Relaxed structures: amorphous SiO2/HfO2 with an oxide layer of 50% Li and 50% Rb

Each slab has the added oxide between SiO2 below and HfO2 above. Learned potentials melted, quenched and relaxed it. DFT then relaxed only its middle, for up to 12 steps.

A slab (Hf24Li4O100Rb4Si24), relaxed in r2SCAN:
156
Lattice="10.5 0 0 0 10.5 0 0 0 28" pbc="T T F"
O 8.848 3.365 5.047
O 1.021 2.878 5.068
O 9.662 0.844 5.198
O 3.728 3.622 5.233
O 8.934 8.699 5.195
O 1.872 5.429 5.254
O 8.555 5.945 5.277
O 5.6 1.878 5.536
O 6.349 4.383 5.529
Si 10.038 2.383 5.587
Si 2.183 3.877 5.663
Si 7.954 4.515 5.794
O 3.03 7.819 5.882
Si 8.817 10.15 5.93
Si 5.149 3.364 5.981
Si 9.135 7.288 5.996
O 7.244 10.468 6.046
O 4.617 9.996 6.05
Si 1.817 6.752 6.21
O 0.26 7.228 6.174
Si 5.798 0.552 6.426
Si 4.233 8.568 6.716
O 5.679 7.827 6.912
O 10.024 2.492 7.215
O 2.139 3.711 7.284
O 8.171 4.303 7.409
O 8.223 7.359 7.355
O 9.385 9.998 7.431
O 4.959 3.397 7.609
O 2.187 6.271 7.721
O 5.723 0.973 8.008
Si 6.803 7.678 8.081
Si 9.48 3.697 8.157
O 3.749 8.803 8.231
O 1.15 9.013 8.228
O 3.097 0.859 8.305
Li 6.272 4.689 8.269
O 0.044 4.913 8.26
Si 1.66 4.864 8.316
Si 4.425 1.871 8.461
Si 10.202 9.527 8.712
Si 2.578 9.786 8.75
O 6.308 6.331 8.817
O 7.036 8.832 9.187
O 0.015 0.486 9.465
O 9.133 2.945 9.544
O 9.532 8.522 9.762
O 4.447 2.501 9.885
O 2.13 5.002 9.883
O 2.593 9.659 10.341
Si 10.142 1.78 10.384
Si 8.02 8.34 10.442
Li 6.274 6.053 10.636
Li 7.623 2.499 10.846
O 0.73 2.597 11.124
O 7.803 6.919 11.058
O 8.916 1.266 11.348
Si 2.873 5.543 11.275
O 3.224 7.18 11.266
Si 4.741 3.079 11.382
O 4.245 4.675 11.365
Rb 9.913 5.404 11.61
O 7.792 9.457 11.586
O 6.277 3.221 11.682
Si 2.775 8.727 11.654
O 3.842 2.032 12.256
Si 8.471 0.123 12.418
O 1.335 8.614 12.401
O 2.033 5.213 12.596
O 3.752 9.708 12.585
O 1.668 0.619 13.077
Si 3.314 0.76 13.127
Li 0.89 2.441 13.051
O 9.784 10.088 13.3
O 7.532 0.77 13.511
Si 0.877 9.729 13.516
Si 1.826 5.097 14.291
O 10.023 2.283 14.367
O 0.197 5.087 14.354
O 3.725 1.044 14.625
Rb 5.512 4.362 14.655
O 2.432 3.689 14.828
O 2.391 6.463 14.937
O 1.18 9.252 14.995
Hf 8.785 0.873 15.126
Rb 5.347 9.252 15.111
Hf 9.336 3.997 15.31
O 7.922 5.341 15.645
O 7.886 9.689 15.764
O 7.874 2.444 15.885
Hf 3.205 2.12 16.338
Hf 1.962 7.872 16.388
O 3.78 7.832 17.048
O 9.547 0.658 17.146
O 4.424 0.768 17.073
O 4.255 3.649 17.065
O 9.584 4.028 17.225
O 0.997 6.612 17.503
O 8.8 7.622 17.51
O 1.724 1.62 17.586
Hf 8.079 5.679 17.654
Hf 8.044 9.528 17.687
Hf 8.372 2.397 17.94
O 6.188 6.149 18.048
O 1.127 9.165 17.964
O 6.224 8.998 18.185
O 7.141 0.871 18.377
O 7.133 3.861 18.421
Hf 0.458 0.501 18.662
Rb 1.469 4.226 18.676
Hf 4.836 7.575 18.698
Hf 5.2 0.434 18.819
Hf 5.164 4.171 18.77
Hf 10.392 7.593 18.823
O 9.726 2.098 19.319
O 4.018 5.757 19.349
O 9.35 5.894 19.303
O 9.442 9.438 19.295
O 4.464 2.315 19.371
O 4.048 9.354 19.408
O 0.208 0.555 20.974
O 5.461 0.558 20.994
O 0.208 4.05 20.978
O 5.459 4.056 20.993
O 0.209 7.555 20.976
O 5.461 7.552 20.992
O 2.933 0.554 21.181
O 8.18 0.551 21.178
O 2.934 4.05 21.184
O 8.179 4.052 21.171
O 2.935 7.555 21.183
O 8.18 7.551 21.168
Hf 4.051 2.302 21.479
Hf 9.297 2.302 21.456
Hf 4.051 5.803 21.477
Hf 9.299 5.801 21.456
Hf 4.049 9.305 21.476
Hf 9.297 9.301 21.455
Hf 6.715 0.55 22.575
Hf 1.456 0.551 22.564
Hf 1.46 4.049 22.566
Hf 6.716 4.051 22.573
Hf 6.717 7.549 22.571
Hf 1.46 7.552 22.564
O 0.166 2.301 22.931
O 0.167 5.802 22.93
O 0.164 9.307 22.93
O 5.42 9.305 22.948
O 2.608 2.299 23
O 5.421 2.306 22.953
O 7.864 2.303 22.989
O 2.606 5.802 22.993
O 5.42 5.803 22.952
O 7.865 5.801 22.987
O 2.605 9.302 22.997
O 7.863 9.296 22.989

A slab (Hf24Li4O100Rb4Si24), relaxed in r2SCAN:
156
Lattice="10.5 0 0 0 10.5 0 0 0 29" pbc="T T F"
O 0.058 4.29 5.395
O 0.013 8.662 5.387
O 9.067 2.102 5.504
O 8.322 10.027 5.466
O 1.52 6.485 5.638
O 8.272 7.332 5.661
O 2.578 8.879 5.727
O 6.614 1.457 5.785
O 2.605 4.09 5.76
O 8.034 4.657 5.857
Si 9.034 8.709 6.037
Si 8.101 0.973 6.14
Si 9.26 3.594 6.064
Si 1.323 4.971 6.135
Si 1.286 8.006 6.115
O 4.25 2.17 6.244
O 4.821 10.1 6.15
O 4.728 7.453 6.281
Si 5.319 1.043 6.64
O 4.949 4.838 6.583
Si 3.943 8.838 6.577
Si 3.852 3.66 6.673
Si 8.076 6.075 6.664
Si 5.199 6.271 7.287
O 6.773 6.34 7.548
O 9.481 3.463 7.681
O 9.29 6.03 7.746
O 1.049 8.034 7.728
O 9.126 8.83 7.661
O 8.233 0.871 7.763
O 1.112 4.947 7.763
O 5.707 0.946 8.23
O 3.523 3.583 8.233
O 3.565 8.89 8.156
Si 10.117 4.784 8.385
O 4.507 6.543 8.735
Si 10.39 8.672 8.664
Si 7.152 0.854 8.982
O 1.491 1.993 9.009
O 0.485 10.068 9.168
Si 3.731 7.805 9.396
Si 2.684 3.089 9.495
O 7.666 2.121 9.931
O 10.036 4.663 9.919
O 7.023 10.065 9.918
Si 0.928 0.834 10.045
O 9.87 7.837 9.982
O 2.244 4.462 10.222
O 2.473 7.157 10.232
O 4.744 8.559 10.422
O 3.701 2.339 10.51
O 7.222 7.637 10.573
O 10.07 1.311 10.818
Si 6.271 8.939 10.83
O 2.067 0.428 11.141
Si 8.754 7.558 11.13
Si 8.71 2.088 11.213
Si 2.318 5.755 11.21
Si 9.917 4.89 11.484
Rb 5.682 4.351 11.716
O 8.752 5.996 11.721
Si 3.123 1.562 11.869
O 9.249 3.482 11.944
O 0.803 5.576 11.972
O 3.427 5.834 12.316
O 7.86 1.399 12.371
O 6.245 9.346 12.371
O 4.442 0.865 12.513
O 8.882 8.317 12.529
O 2.245 2.49 12.774
Rb 3.594 8.578 13.257
Hf 6.313 0.665 13.353
Rb 0.093 1.091 13.858
Hf 7.995 7.141 13.993
O 7.313 5.283 14.227
O 5.975 2.428 14.363
Rb 2.345 4.412 14.587
O 7.766 10.427 14.726
O 6.553 8.036 14.984
O 9.366 7.4 15.274
O 5.361 10.365 15.319
Hf 7.057 3.789 15.524
O 2.839 1.316 15.551
Si 6.751 9.518 15.621
O 8.999 3.189 15.739
Hf 4.69 1.766 16.038
O 5.027 3.85 16.339
Li 8.409 0.885 16.391
O 0.084 10.072 16.698
O 6.692 1.854 16.875
O 0.816 2.538 16.913
O 1.131 6.901 16.938
Hf 10.142 8.121 16.901
Hf 1.753 0.667 17.144
Si 9.849 3.137 17.14
O 7.423 9.414 17.099
O 7.249 4.804 17.29
Li 3.164 7.601 17.308
O 2.768 9.403 17.325
O 3.483 5.691 17.69
O 3.975 1.286 17.909
O 10.031 4.612 17.898
O 8.989 2.082 18.058
Hf 5.296 4.986 18.084
O 5.031 8.433 18.209
Hf 1.613 5.444 18.359
O 8.883 7.499 18.35
Hf 7.033 2.036 18.811
Hf 6.871 8.515 18.84
Hf 3.918 9.963 18.833
Hf 8.423 5.55 18.977
O 6.516 6.485 18.962
O 1.804 0.498 19.216
Li 3.503 2.615 19.234
O 5.337 3.334 19.187
O 6.155 0.101 19.298
Li 9.828 1.111 19.358
O 2.087 3.825 19.452
O 1.705 6.853 19.634
O 7.645 3.832 19.776
O 8.138 1.272 20.457
O 3.277 9.548 20.713
O 0.205 1.801 20.778
O 10.402 5.088 20.778
O 8.188 6.147 20.914
O 4.772 5.361 21.03
O 8.361 8.978 20.97
O 5.676 8.735 21.111
Hf 1.565 0.185 21.311
Hf 1.279 3.53 21.276
Hf 6.263 3.843 21.297
Hf 6.705 0.081 21.379
O 5.569 1.921 21.451
Hf 1.171 6.792 21.533
O 0.713 8.761 21.647
O 2.592 2.081 21.803
Hf 6.843 7.264 22.058
Hf 9.263 1.766 22.221
O 7.896 3.261 22.343
O 2.207 4.987 22.282
Hf 9.052 5.074 22.439
Hf 4.051 8.901 22.514
O 6.773 5.337 22.745
O 2.754 7.314 22.74
Hf 9.436 9.045 22.68
O 0.084 0.317 22.832
Hf 4.061 5.574 22.845
O 8.085 0.223 22.887
Hf 4.178 1.671 22.884
O 10.359 3.454 22.864
O 10.135 6.734 22.924
O 2.856 10.463 23.044
O 5.369 10.482 23.005
O 5.14 7.287 23.278
O 4.509 3.621 23.359
O 7.902 8.023 23.451

A slab (Hf24Li4O100Rb4Si24), relaxed in r2SCAN:
156
Lattice="10.5 0 0 0 10.5 0 0 0 28" pbc="T T F"
O 4.976 3.59 5.117
O 7.311 4.863 5.169
O 5.118 6.359 5.178
O 6.064 8.851 5.23
O 5.819 0.955 5.319
O 8.28 0.032 5.45
O 8.697 2.614 5.423
O 0.345 1.408 5.496
O 3.318 1.573 5.596
Si 5.746 4.946 5.634
O 3.46 8.271 5.832
Si 4.845 2.131 5.869
O 9.864 5.05 5.927
Si 5.002 7.804 5.907
Si 6.719 10.214 5.854
Si 9.296 1.217 5.999
Si 8.514 4.124 5.981
Si 1.825 1.175 6.173
O 1.703 10.051 6.179
O 1.164 7.209 6.384
Si 2.095 8.552 6.659
Si 0.31 5.913 6.958
O 5.679 4.941 7.266
O 5.481 2.404 7.379
O 1.847 2.175 7.461
O 7.958 3.794 7.478
O 5.318 7.782 7.507
O 6.62 9.999 7.492
O 9.252 0.925 7.629
O 1.253 4.799 7.691
Si 6.4 3.652 7.95
O 9.771 6.56 7.984
O 2.117 8.838 8.258
Si 1.799 3.466 8.44
Si 5.643 9.071 8.441
Li 5.717 6.265 8.618
O 8.858 8.914 8.658
O 4.357 10.012 8.758
O 7.353 6.657 8.875
Si 8.975 0.001 8.983
O 3.317 3.76 9.017
Si 8.765 7.271 9.037
Si 2.878 9.739 9.37
O 6.418 3.721 9.503
O 0.929 2.912 9.703
O 2.301 0.671 9.801
O 7.732 0.769 9.773
O 6.07 8.646 9.914
O 10.122 10.484 10.181
Si 3.35 4.168 10.644
O 9.281 6.952 10.617
Si 1.755 1.908 10.691
O 2.803 8.793 10.657
O 2.268 5.257 10.842
Li 1.519 6.835 11.039
Si 6.371 4.016 11.072
Si 7.383 1.082 11.34
O 4.833 4.47 11.291
O 2.985 2.713 11.375
O 7.349 5.202 11.501
Si 6.129 8.834 11.516
O 6.737 2.535 11.685
Si 10.191 0.325 11.779
Si 8.243 6.545 11.85
O 0.813 1.478 11.917
O 6.37 10.415 11.854
O 7.309 7.892 12.044
O 8.744 0.917 12.212
Si 3.137 8.506 12.229
O 4.774 8.438 12.267
O 2.368 7.236 12.669
O 0.112 9.66 12.822
O 2.716 9.769 13.206
O 8.919 6.237 13.261
Rb 1.107 4.96 13.442
Rb 4.368 1.711 13.85
Si 1.279 9.664 14.037
Rb 8.194 9.498 14.537
O 1.159 0.471 14.961
Rb 4.299 7.679 14.953
O 1.157 8.349 14.958
O 6.778 4.29 15.121
Hf 8.144 5.78 15.164
O 6.74 1.157 15.279
Li 7.921 2.667 15.373
O 9.831 4.449 15.437
O 6.987 7.279 15.37
O 4.505 2.532 16.715
O 4.352 5.769 16.724
O 9.467 6.648 16.655
O 9.694 2.235 16.786
O 1.758 2.682 16.766
O 1.58 5.902 16.812
Hf 0.686 7.738 16.824
O 4.895 9.752 16.791
Hf 0.727 0.896 16.899
Hf 5.704 4.295 16.86
O 10.131 9.584 16.861
Hf 5.945 0.991 16.998
Hf 0.472 4.206 17.018
Li 6.192 7.458 17.247
O 7.146 5.507 17.509
O 6.952 2.836 17.637
O 2.366 8.075 17.875
O 7.608 0.475 18.113
O 2.321 0.565 18.084
Hf 3.252 6.015 18.32
Hf 8.635 2.321 18.448
Hf 3.268 2.582 18.353
O 7.581 8.03 18.415
Hf 3.754 9.507 18.387
Hf 8.599 6.325 18.459
Hf 8.883 9.498 18.47
O 2.14 4.28 18.665
O 9.681 4.28 18.668
O 4.699 4.245 18.823
O 10.091 0.798 18.899
O 4.751 0.88 18.908
O 4.676 7.706 18.894
O 10.188 7.78 18.865
O 3.601 2.539 20.526
O 8.852 2.535 20.525
O 3.603 6.032 20.521
O 8.851 6.037 20.521
O 3.601 9.549 20.518
O 8.849 9.547 20.517
O 0.876 2.537 20.724
O 6.127 2.534 20.715
O 0.874 6.034 20.718
O 6.125 6.03 20.721
O 0.874 9.539 20.714
O 6.123 9.534 20.718
Hf 5.008 0.784 21.007
Hf 10.258 0.787 21.009
Hf 5.008 4.281 21.012
Hf 10.26 4.284 21.012
Hf 5.014 7.782 21.008
Hf 10.261 7.787 21.005
Hf 2.345 2.536 22.112
Hf 7.591 2.532 22.107
Hf 2.346 6.034 22.103
Hf 7.596 6.031 22.106
Hf 2.345 9.539 22.102
Hf 7.596 9.536 22.103
O 1.192 0.784 22.536
O 3.634 0.787 22.48
O 6.441 0.784 22.532
O 8.883 0.784 22.482
O 1.196 4.288 22.538
O 3.636 4.286 22.484
O 6.444 4.28 22.537
O 8.884 4.286 22.481
O 1.199 7.787 22.526
O 3.638 7.788 22.474
O 6.449 7.782 22.533
O 8.888 7.788 22.474

A slab (Hf24Li4O100Rb4Si24), relaxed in r2SCAN:
156
Lattice="10.5 0 0 0 10.5 0 0 0 29" pbc="T T F"
O 4.485 0.013 5.074
O 4.401 7.62 5.136
O 4.502 2.638 5.62
O 2.312 8.982 5.714
Si 3.951 9.093 5.673
O 3.802 5.15 5.816
Si 5.057 1.201 6.071
O 6.688 1.162 6.236
O 2.048 3.235 6.448
Si 4.222 6.594 6.417
Si 3.596 3.694 6.464
O 0.42 6.954 6.851
Si 1.615 8.083 6.923
O 8.996 0.065 7.123
O 10.227 4.294 7.073
O 4.698 9.013 7.136
O 5.656 6.439 7.16
O 8.428 6.353 7.349
O 2.917 7.122 7.332
Si 0.862 3.185 7.548
Si 7.608 0.792 7.552
O 4.47 0.941 7.588
Si 9.959 5.845 7.59
O 0.477 1.61 7.731
O 0.916 9.347 7.724
Si 10.395 0.1 7.985
O 4.059 3.789 8.012
Si 6.963 6.134 8.052
O 6.933 4.547 8.342
Si 5.059 10.08 8.284
O 8.03 2.126 8.423
O 6.671 10.283 8.451
O 1.39 3.783 8.975
O 10.264 5.907 9.146
Si 7.255 3.296 9.296
O 6.891 7.037 9.386
Si 4.254 3.079 9.471
O 4.522 9.4 9.605
O 10.047 10.358 9.568
O 5.815 2.625 9.659
O 3.435 1.737 9.977
Si 0.806 4.974 9.973
O 1.978 5.954 10.484
O 8.013 3.737 10.639
O 3.9 4.206 10.572
O 0.83 8.235 10.685
O 8.611 8.556 10.805
Si 10.087 9.273 10.78
Si 7.424 7.437 10.855
Si 4.579 8.949 11.149
O 10.406 4.549 11.214
Si 1.912 7.269 11.419
Si 3.272 1.248 11.538
O 3.423 7.88 11.45
O 6.061 8.25 11.508
Rb 7.18 0.714 11.575
O 8.081 6.154 11.612
Si 8.864 4.621 11.771
O 4.145 10.378 11.836
O 1.73 1.096 11.93
O 9.519 1.967 12.216
Si 3.94 4.061 12.186
O 10.287 9.98 12.204
O 3.965 2.42 12.464
Si 0.224 1.025 12.662
O 5.295 4.771 12.669
O 2.708 4.725 12.953
O 1.519 6.982 12.98
O 9.045 4.333 13.325
O 6.932 2.868 13.384
Li 5.456 6.732 13.823
Si 6.157 4.163 13.961
Si 2.41 5.964 14.009
Li 5.085 1.868 14.107
Rb 9.344 8.088 14.073
O 8.191 0.278 14.169
O 0.297 1.214 14.241
Hf 8.744 2.282 14.267
O 5.117 0.091 14.48
O 6.832 5.525 14.48
O 3.715 6.704 14.574
Rb 2.53 9.904 14.75
Li 10.193 4.841 14.901
O 5.124 3.593 15.058
O 1.599 5.417 15.288
O 6.69 8.181 15.405
Hf 6.727 10.323 15.406
O 9.568 3.288 15.842
O 7.097 1.889 15.894
Li 4.784 8.033 16.099
O 9.253 6.043 16.315
Hf 7.155 6.401 16.31
Hf 3.288 5.525 16.893
O 5.089 6.283 16.851
O 9.454 8.6 16.931
Rb 10.123 0.814 17.009
Hf 5.735 2.878 16.991
O 3.584 3.567 17.105
O 7.162 4.437 17.25
O 2.15 7.351 17.183
O 2.2 0.148 17.338
O 4.633 1.229 17.393
Hf 9.116 4.233 17.534
O 6.902 10.209 17.467
Hf 0.194 7.218 17.605
O 4.525 8.764 17.875
Hf 2.778 1.94 18.249
O 7.099 7.087 18.182
Hf 8.113 8.925 18.402
Hf 2.653 9.149 18.559
O 9.355 2.843 18.83
O 10.133 5.707 18.785
O 3.707 5.656 18.914
Hf 5.646 0.277 18.969
O 6.232 2.304 18.994
O 1.561 3.663 18.959
Hf 5.177 7.185 19.061
O 0.793 8.454 19.135
O 9.078 10.369 19.247
O 1.337 1.167 19.635
O 3.675 0.172 19.665
O 3.823 2.722 19.776
O 6.419 8.926 19.807
O 8.978 7.86 20.007
O 3.493 8.051 20.225
Hf 0.102 2.691 20.367
Hf 2.777 4.459 20.45
O 6.029 6.54 20.815
Hf 10.097 9.697 20.822
Hf 5.483 2.753 20.933
Hf 10.23 6.3 20.854
O 6.293 0.674 20.98
O 1.748 6.044 21.125
Hf 2.652 0.953 21.36
O 9.842 4.378 21.406
Hf 7.514 7.996 21.441
O 9.8 1.21 21.503
O 1.899 2.881 21.532
O 4.534 4.505 21.634
O 7.322 3.085 21.698
O 1.366 10.008 21.663
O 0.28 7.919 21.911
Hf 2.371 8.077 21.915
O 8.578 6.418 22.148
O 8.456 9.676 22.059
O 4.368 1.696 22.184
Hf 8.09 1.334 22.618
O 3.488 9.81 22.616
Hf 5.408 10.261 22.597
Hf 5.175 6.218 22.657
Hf 8.214 4.461 22.832
O 5.973 8.289 22.767
O 3.421 6.95 23.159
O 6.56 5.22 23.631
O 8.812 2.805 23.737
O 6.648 0.642 23.788

A slab (Hf24Li4O100Rb4Si24), relaxed in r2SCAN:
156
Lattice="10.5 0 0 0 10.5 0 0 0 29" pbc="T T F"
O 0.985 2.749 5.454
O 1.237 5.369 5.58
O 4.037 5.784 5.651
O 2.121 0.061 5.827
O 10.129 0.573 5.828
O 2.299 7.861 5.805
O 9.185 4.072 6.036
O 6.572 4.59 6.139
Si 2.515 6.272 6.128
O 8.583 8.67 6.133
Si 1.067 1.28 6.163
O 7.373 2.01 6.215
Si 0.334 4.105 6.151
O 6.233 7.219 6.199
Si 5.492 5.781 6.465
Si 7.741 3.559 6.667
Si 1.964 9.177 6.702
Si 9.562 9.841 6.741
O 6.373 9.893 6.672
Si 7.108 8.425 6.832
Si 7.122 0.737 7.231
O 0.416 9.106 7.253
O 1.441 1.63 7.732
O 2.531 6.176 7.746
O 8.574 0.166 7.758
O 0.587 4.054 7.751
O 5.068 5.57 8.026
O 2.905 9.26 8.029
O 7.752 3.458 8.323
O 3.155 3.699 8.296
O 7.347 8.009 8.391
O 6.284 1.317 8.487
Si 1.657 3.068 8.468
Si 3.575 5.255 8.58
Li 4.43 2.083 9.211
Si 6.93 2.569 9.415
O 3.148 0.95 9.614
Si 2.875 9.927 9.586
Si 7.81 8.487 9.846
O 9.26 9.222 9.783
O 1.529 3.124 10.076
O 5.681 3.254 10.073
O 3.175 5.385 10.162
O 8.108 1.942 10.354
O 1.417 9.44 10.352
O 6.692 9.412 10.543
O 4.039 9.2 10.592
O 8.045 7.178 10.777
Si 2.101 4.38 10.923
Si 10.39 9.531 10.895
O 0.706 5.166 11.219
O 10.075 0.513 11.536
Si 5.369 9.63 11.465
Si 8.904 1.658 11.713
Li 5.265 3.797 11.765
O 5.387 0.672 11.971
O 10.109 8.316 12.039
O 9.542 3.105 12.245
Si 8.805 7.263 12.201
O 2.861 3.987 12.298
Si 10.236 4.585 12.413
Rb 2.652 7.532 12.379
O 9.141 5.741 12.636
O 5.433 8.674 12.802
O 7.899 1.08 12.857
O 6.32 3.071 13.023
Si 6.254 1.49 13.124
O 7.861 7.811 13.361
O 0.709 4.582 13.67
Si 2.313 4.3 13.861
Li 7.994 2.935 14.049
Si 6.388 8.118 14.069
O 2.977 5.676 14.349
O 5.791 1.014 14.58
O 5.714 6.762 14.635
O 2.446 3.054 14.817
Rb 9.745 9.724 14.931
Rb 3.069 0.384 15.227
O 6.845 9.172 15.181
O 8.286 1.896 15.602
Hf 4.133 6.375 15.926
O 3.767 8.307 16.034
O 10.205 3.794 16.117
Rb 8.066 5.54 16.228
Hf 6.804 0.43 16.281
O 0.473 1.461 16.401
Si 9.588 2.332 16.521
Hf 1.655 3.263 16.748
O 3.716 4.405 16.775
O 9.51 7.693 17.184
O 8.407 10.458 17.382
O 5.775 1.544 17.617
O 5.304 6.749 17.566
O 2.88 1.929 17.675
O 2.465 6.905 17.72
O 6.048 9.412 17.816
O 9.164 2.424 18.074
Hf 4.052 8.457 18.105
O 2.13 9.568 18.114
Hf 4.602 3.221 18.179
Hf 0.682 8.099 18.207
O 6.372 4.283 18.347
O 1.428 4.293 18.428
Hf 8.05 8.614 18.397
Li 7.863 3.363 18.919
O 9.966 9.375 19.101
Hf 2.503 0.733 19.31
Hf 9.246 0.795 19.349
Hf 5.945 0.428 19.444
Hf 2.375 5.68 19.389
Hf 5.772 5.9 19.371
O 4.158 9.933 19.503
O 4.106 4.605 19.56
O 7.414 7.085 19.589
O 0.666 1.456 19.785
O 4.228 1.916 19.833
O 0.816 7.024 19.816
O 4.101 7.187 19.801
O 7.495 1.866 19.9
O 7.624 9.871 19.871
O 2.356 0.642 21.506
O 5.865 0.646 21.503
O 9.366 0.645 21.499
O 2.354 5.894 21.507
O 5.863 5.899 21.503
O 9.361 5.899 21.51
O 2.359 3.166 21.706
O 5.861 3.17 21.696
O 9.36 3.173 21.697
O 2.369 8.419 21.702
O 5.868 8.422 21.694
O 9.371 8.42 21.702
Hf 0.608 2.052 21.989
Hf 4.111 2.055 21.991
Hf 7.613 2.054 21.985
Hf 0.618 7.303 21.996
Hf 4.118 7.306 21.989
Hf 7.617 7.306 21.99
Hf 2.36 4.638 23.091
Hf 5.863 4.64 23.085
Hf 9.36 4.638 23.091
Hf 2.369 9.888 23.091
Hf 5.87 9.888 23.086
Hf 9.371 9.891 23.087
O 0.612 0.677 23.46
O 4.114 0.679 23.459
O 7.622 0.679 23.454
O 0.606 3.486 23.517
O 4.114 3.49 23.516
O 7.609 3.489 23.513
O 0.612 5.927 23.468
O 4.11 5.93 23.457
O 7.609 5.931 23.463
O 0.622 8.735 23.523
O 4.124 8.738 23.517
O 7.617 8.739 23.515

A slab (Hf24Li4O100Rb4Si24), relaxed in r2SCAN:
156
Lattice="10.5 0 0 0 10.5 0 0 0 28" pbc="T T F"
O 3.092 10.142 5.147
O 5.09 1.649 5.165
O 2.459 2.173 5.18
O 7.808 2.2 5.43
O 2.63 7.328 5.454
Si 3.602 1.123 5.65
O 10.441 2.784 5.745
O 6.095 4.151 5.691
O 2.141 4.635 5.838
O 9.418 0.23 5.908
Si 6.279 2.517 5.882
O 0.182 6.115 5.9
Si 3.26 8.761 5.998
Si 1.507 3.139 6.077
Si 9.194 1.832 6.206
Si 1.749 6.162 6.23
O 4.846 8.746 6.221
O 8.343 5.433 6.337
O 9.32 8.074 6.465
O 6.265 6.781 6.637
Si 6.777 5.261 6.682
Si 9.443 6.507 6.836
O 7.219 9.412 6.76
Si 8.832 9.543 6.861
Si 6.088 8.315 7.127
O 3.617 1.126 7.281
O 6.202 2.205 7.48
O 2.619 8.9 7.475
O 1.699 2.822 7.672
O 8.988 1.961 7.831
O 1.749 6.509 7.838
O 6.53 4.688 8.182
Si 3.077 2.262 8.308
O 4.138 3.494 8.408
O 9.324 9.931 8.359
O 9.465 6.393 8.468
Si 2.61 7.685 8.55
Si 5.746 3.326 8.559
O 5.972 8.357 8.76
O 3.969 6.852 8.864
Si 9.082 0.881 9.032
O 2.575 1.92 9.807
O 9.354 4.122 9.833
Si 5.252 7.327 9.823
O 2.258 8.512 9.925
O 4.281 0.092 10.007
O 7.82 0.687 10.008
O 10.259 1.529 9.963
Si 9.543 5.764 10.019
O 6.021 2.944 10.093
O 5.806 6.055 10.481
Rb 3.334 4.853 10.625
Si 3.466 9.333 10.697
Si 9.836 2.887 10.776
Si 3.424 1.157 10.94
O 0.511 5.814 10.875
O 8.54 6.411 11.05
O 4.58 8.249 11.066
Li 7.136 5.195 11.176
Si 7.913 0.946 11.639
O 8.609 2.451 11.739
Si 5.74 2.66 11.678
O 0.543 3.355 11.73
O 4.13 2.304 11.822
Rb 10.495 8.725 11.798
O 2.718 10.386 11.762
O 6.377 1.247 12.117
Si 0.554 4.913 12.305
O 6.222 3.95 12.477
O 8.608 10.384 12.528
O 2.073 5.003 12.85
Li 8.737 6.611 13.238
O 9.966 5.189 13.417
Rb 6.538 9.112 13.972
O 4.297 4.835 14.222
O 9.266 8.131 14.227
Rb 9.922 1.697 14.345
Si 2.707 4.859 14.349
Hf 6.209 4.519 14.455
O 7.103 6.226 14.859
O 2.217 6.245 15.028
O 7.242 2.99 15.059
O 2.224 3.528 15.127
Li 9.81 5.19 15.334
Si 9.868 8.541 15.605
O 0.677 9.516 15.662
O 10.401 7.234 16.522
O 3.154 1.183 16.701
O 5.799 4.704 16.697
O 5.887 1.284 16.835
O 0.552 4.643 16.839
O 8.39 4.785 16.795
O 5.927 8.147 16.796
O 8.766 8.937 16.821
O 0.725 1.461 16.912
Hf 6.991 6.4 16.917
Hf 1.79 6.477 16.892
Hf 7.266 2.733 17.041
O 8.485 1.117 17.062
Hf 2.012 3.065 17.082
Hf 1.932 10.183 17.142
O 2.869 8.146 17.24
Li 7.12 10.179 17.159
O 3.038 5.099 17.525
Hf 4.59 1.198 18.29
Hf 9.702 4.764 18.33
Hf 4.694 8.426 18.332
Hf 9.89 1.443 18.38
Hf 4.696 4.562 18.426
Hf 9.74 8.045 18.4
O 3.468 2.906 18.518
O 8.397 6.618 18.514
O 8.664 3.062 18.637
O 3.385 10.066 18.636
O 0.413 9.947 18.679
O 5.982 2.989 18.828
O 5.596 6.465 18.756
O 0.626 6.553 18.826
O 0.686 3.083 18.855
O 5.941 9.968 18.863
O 4.713 1.253 20.501
O 9.964 1.258 20.489
O 4.709 4.748 20.503
O 9.959 4.753 20.49
O 4.71 8.244 20.502
O 9.961 8.255 20.491
O 1.993 1.252 20.685
O 7.242 1.251 20.695
O 7.236 4.748 20.703
O 1.989 4.757 20.687
O 7.239 8.25 20.698
O 1.991 8.255 20.687
Hf 0.875 3.004 20.968
Hf 6.125 2.998 20.989
Hf 0.874 6.505 20.971
Hf 6.125 6.499 20.989
Hf 0.876 10.005 20.971
Hf 6.128 10 20.985
Hf 3.459 1.251 22.082
Hf 8.717 1.252 22.08
Hf 8.716 4.749 22.081
Hf 3.458 4.752 22.083
Hf 3.458 8.251 22.083
Hf 8.715 8.251 22.081
O 10.012 3.004 22.447
O 10.011 6.502 22.448
O 10.01 10.006 22.446
O 2.312 3.003 22.498
O 4.754 2.998 22.462
O 7.569 2.998 22.515
O 2.312 6.505 22.503
O 4.755 6.496 22.462
O 7.57 6.502 22.511
O 2.311 10.003 22.505
O 4.754 10 22.452
O 7.568 10.002 22.511
